Relaxed structures: F-43m CdSe(110) on P4/nmm BaHfN2(001)

2 cells of CdSe(110) on 3 of BaHfN2(001), with [1-10] along [100]; the film is strained by +1.2% and −4.6% in the plane and +1.2% along its normal. The learned potential PET-MAD placed the film on the substrate, for up to three pairs of terminations. DFT then relaxed up to 6 Å on each side of the interface, with the rest of the substrate held and the rest of the film rigid, and the same atoms of each slab alone.

The interface (18 Ba, 22 Cd, 18 Hf, 36 N and 22 Se atoms), relaxed in r2SCAN+rVV10:
116
Lattice="4.1228 0 0 0 12.3684 0 0 0 61.44" pbc="T T F"
Ba 0.004 2.057 6.965
Ba 0.004 6.18 6.965
Ba 0.004 10.303 6.965
N 2.055 4.116 7.313
N 2.055 8.239 7.313
N 2.055 12.362 7.313
Hf 2.061 4.12 9.277
Hf 2.061 8.243 9.277
Hf 2.061 12.366 9.277
N 2.062 2.059 10
N 0 4.122 9.998
N 2.062 6.182 10
N 0 8.244 9.998
N 2.062 10.305 10
N 0 12.367 9.998
Hf 0.001 2.061 10.709
Hf 0.001 6.183 10.709
Hf 0.001 10.306 10.709
N 0 2.061 12.688
N 0 6.184 12.688
N 0 10.307 12.688
Ba 2.061 0 12.905
Ba 2.061 4.123 12.905
Ba 2.061 8.246 12.905
Ba 0 2.061 15.437
Ba 0 6.184 15.437
Ba 0 10.307 15.437
N 2.061 0 15.655
N 2.061 4.123 15.655
N 2.061 8.246 15.655
Hf 2.061 0 17.635
Hf 2.061 4.123 17.635
Hf 2.061 8.246 17.635
N 0 0 18.349
N 2.061 2.061 18.349
N 0 4.123 18.349
N 2.061 6.184 18.349
N 0 8.246 18.349
N 2.061 10.307 18.349
Hf 0 2.061 19.064
Hf 0 6.184 19.064
Hf 0 10.307 19.064
N 0 2.061 21.044
N 0 6.184 21.044
N 0 10.307 21.044
Ba 2.061 0 21.261
Ba 2.061 4.123 21.261
Ba 2.061 8.246 21.261
Ba 0 2.061 23.793
Ba 0 6.184 23.793
Ba 0 10.307 23.793
N 2.061 0 24.011
N 2.061 4.123 24.011
N 2.061 8.246 24.011
Hf 2.062 4.113 25.966
Hf 2.061 8.282 26
Hf 2.061 12.345 25.991
N 2.062 2.042 26.643
N 0 4.113 26.641
N 2.061 6.203 26.645
N 0 12.332 26.676
N 0 8.294 26.759
N 2.061 10.312 26.805
Hf 0 6.166 27.34
Hf 0 2.043 27.352
Hf 0 10.357 27.542
N 0 2.053 29.296
N 0 6.123 29.287
N 4.121 10.447 29.545
Ba 2.06 4.125 29.642
Ba 2.062 7.997 29.563
Ba 2.064 0.308 29.901
Cd 4.122 10.096 31.681
Se 2.056 2.595 32.534
Se 2.06 8.771 32.59
Cd 4.118 3.898 33.317
Se 4.114 11.74 34.291
Cd 2.053 0.918 34.663
Cd 2.05 7.518 34.821
Se 4.112 5.867 34.906
Cd 4.107 10.607 36.685
Se 2.045 2.553 36.771
Cd 4.106 4.176 36.942
Se 2.046 8.984 36.96
Cd 2.043 1.185 39.022
Se 4.104 5.748 39.021
Cd 2.043 7.369 39.022
Se 4.104 11.932 39.021
Se 2.043 2.656 41.208
Cd 4.104 4.277 41.209
Se 2.043 8.84 41.208
Cd 4.104 10.461 41.209
Cd 2.043 1.185 43.396
Se 4.104 5.748 43.395
Cd 2.043 7.369 43.396
Se 4.104 11.932 43.395
Se 2.043 2.656 45.581
Cd 4.104 4.277 45.582
Se 2.043 8.84 45.581
Cd 4.104 10.461 45.582
Cd 2.043 1.185 47.769
Se 4.104 5.748 47.768
Cd 2.043 7.369 47.769
Se 4.104 11.932 47.768
Cd 4.109 4.229 49.894
Cd 4.109 10.413 49.894
Se 2.046 2.603 49.996
Se 2.046 8.788 49.996
Se 4.11 5.744 52.059
Se 4.11 11.928 52.059
Cd 2.05 1.185 52.275
Cd 2.05 7.369 52.275
Cd 4.11 3.805 53.743
Cd 4.11 9.989 53.743
Se 2.049 2.498 54.527
Se 2.049 8.682 54.527

The strained slab of F-43m CdSe(110) alone (22 Cd and 22 Se atoms), relaxed in r2SCAN+rVV10:
44
Lattice="4.1228 0 0 0 12.3684 0 0 0 35.84" pbc="T T F"
Se 2.033 2.516 6.789
Se 2.033 8.7 6.789
Cd 4.094 3.823 7.572
Cd 4.094 10.008 7.572
Cd 2.033 1.205 9.041
Cd 2.033 7.389 9.041
Se 4.093 5.763 9.256
Se 4.093 11.947 9.256
Se 2.03 2.622 11.321
Se 2.03 8.806 11.321
Cd 4.093 4.247 11.419
Cd 4.093 10.431 11.419
Cd 2.026 1.203 13.547
Se 4.088 5.766 13.546
Cd 2.026 7.387 13.547
Se 4.088 11.951 13.546
Se 2.027 2.674 15.733
Cd 4.088 4.295 15.734
Se 2.027 8.858 15.733
Cd 4.088 10.479 15.734
Cd 2.026 1.203 17.921
Se 4.088 5.766 17.92
Cd 2.026 7.387 17.921
Se 4.088 11.951 17.92
Se 2.027 2.674 20.106
Cd 4.088 4.295 20.107
Se 2.027 8.858 20.106
Cd 4.088 10.479 20.107
Cd 2.026 1.203 22.294
Se 4.088 5.766 22.293
Cd 2.026 7.387 22.294
Se 4.088 11.951 22.293
Cd 4.092 4.247 24.419
Cd 4.092 10.432 24.419
Se 2.03 2.622 24.521
Se 2.03 8.806 24.521
Se 4.093 5.763 26.584
Se 4.093 11.947 26.584
Cd 2.033 1.204 26.8
Cd 2.033 7.388 26.8
Cd 4.094 3.823 28.267
Cd 4.094 10.007 28.267
Se 2.033 2.516 29.052
Se 2.033 8.7 29.052
